Relaxed crystal structures

MgPH (C2), relaxed in r2SCAN:
{"group": "C2", "cell": {"a": 7.017, "b": 4.032, "c": 7.777, "beta": 109.47}, "sites": [["Mg", "4c", 0.1101, 0, 0.3463], ["P", "2a", 0, 0.889, 0], ["P", "2b", 0, 0.497, 0.5], ["H", "4c", 0.1507, 0.6476, 0.0118]]}

CaH2 (P4/nmm), relaxed in r2SCAN:
{"group": "P4/nmm", "origin": 2, "cell": {"a": 3.544, "c": 5.772}, "sites": [["Ca", "2c", 0.25, 0.25, 0.2325], ["H", "2a", 0.75, 0.25, 0], ["H", "2c", 0.25, 0.25, 0.6388]]}

K4P3H7 (R3), relaxed in r2SCAN:
{"group": "R3", "cell": {"a": 9.006, "c": 13.41}, "sites": [["K", "9b", 0.8535, 0.7002, 0.155], ["K", "3a", 0, 0, 0.4936], ["P", "9b", 0.1627, 0.3238, 0.3332], ["H", "9b", 0.3023, 0.4952, 0.3389], ["H", "9b", 0.0458, 0.3814, 0.308], ["H", "3a", 0, 0, 0.0525]]}

K4HI3 (R3m), relaxed in r2SCAN:
{"group": "R3m", "cell": {"a": 9.91, "c": 12.165}, "sites": [["K", "9b", 0.8578, 0.7156, 0.155], ["K", "3a", 0, 0, 0.5157], ["I", "9b", 0.1664, 0.3328, 0.3483], ["H", "3a", 0, 0, 0.0709]]}

K4P3H7 (R3), relaxed in r2SCAN:
{"group": "R3", "cell": {"a": 9.752, "c": 11.245}, "sites": [["K", "9b", 0.8389, 0.7106, 0.1467], ["K", "3a", 0, 0, 0.5158], ["P", "9b", 0.1831, 0.3397, 0.3457], ["H", "9b", 0.1829, 0.3584, 0.4717], ["H", "9b", 0.2217, 0.2174, 0.3595], ["H", "3a", 0, 0, 0.0556]]}

MgH2 (R3), relaxed in r2SCAN:
{"group": "R3", "cell": {"a": 5.01, "c": 13.561}, "sites": [["Mg", "3a", 0, 0, 0.287], ["Mg", "3a", 0, 0, 0.9872], ["Mg", "3a", 0, 0, 0.4897], ["H", "9b", 0.0749, 0.3623, 0.0536], ["H", "9b", 0.6605, 0.9835, 0.5629]]}

LiMgH3 (Pna21), relaxed in r2SCAN:
{"group": "Pna2_1", "cell": {"a": 5.113, "b": 4.954, "c": 7.229}, "sites": [["Li", "4a", 0.0348, 0.9968, 0.292], ["Mg", "4a", 0.5194, 0.0018, 0.0137], ["H", "4a", 0.4215, 0.1339, 0.2555], ["H", "4a", 0.3681, 0.6516, 0.0593], ["H", "4a", 0.2716, 0.7001, 0.4184]]}

LiMgH3 (Pnma), relaxed in r2SCAN:
{"group": "Pnma", "cell": {"a": 5.132, "b": 7.308, "c": 4.931}, "sites": [["Li", "4c", 0.0419, 0.25, 0.9917], ["Mg", "4b", 0, 0, 0.5], ["H", "4c", 0.4291, 0.25, 0.1324], ["H", "8d", 0.3178, 0.0699, 0.6768]]}

LiMgH3 (R3), relaxed in r2SCAN:
{"group": "R3", "cell": {"a": 10.257, "c": 6.338}, "sites": [["Li", "3a", 0, 0, 0.09], ["Li", "9b", 0.1271, 0.8117, 0.3571], ["Mg", "3a", 0, 0, 0.5106], ["Mg", "9b", 0.3357, 0.159, 0.159], ["H", "9b", 0.1509, 0.016, 0.3002], ["H", "9b", 0.8251, 0.974, 0.6457], ["H", "9b", 0.038, 0.769, 0.0678], ["H", "9b", 0.9539, 0.2153, 0.9032]]}

MgP2H4 (Pna21), relaxed in PBEsol:
{"group": "Pna2_1", "cell": {"a": 7.896, "b": 8.984, "c": 7.733}, "sites": [["Mg", "4a", 0.0829, 0.1223, 0], ["P", "4a", 0.0569, 0.089, 0.329], ["P", "4a", 0.3954, 0.155, 0.9207], ["H", "4a", 0.2236, 0.1051, 0.3985], ["H", "4a", 0.9948, 0.2275, 0.3942], ["H", "4a", 0.4794, 0.0219, 0.9743], ["H", "4a", 0.4113, 0.1274, 0.7394]]}
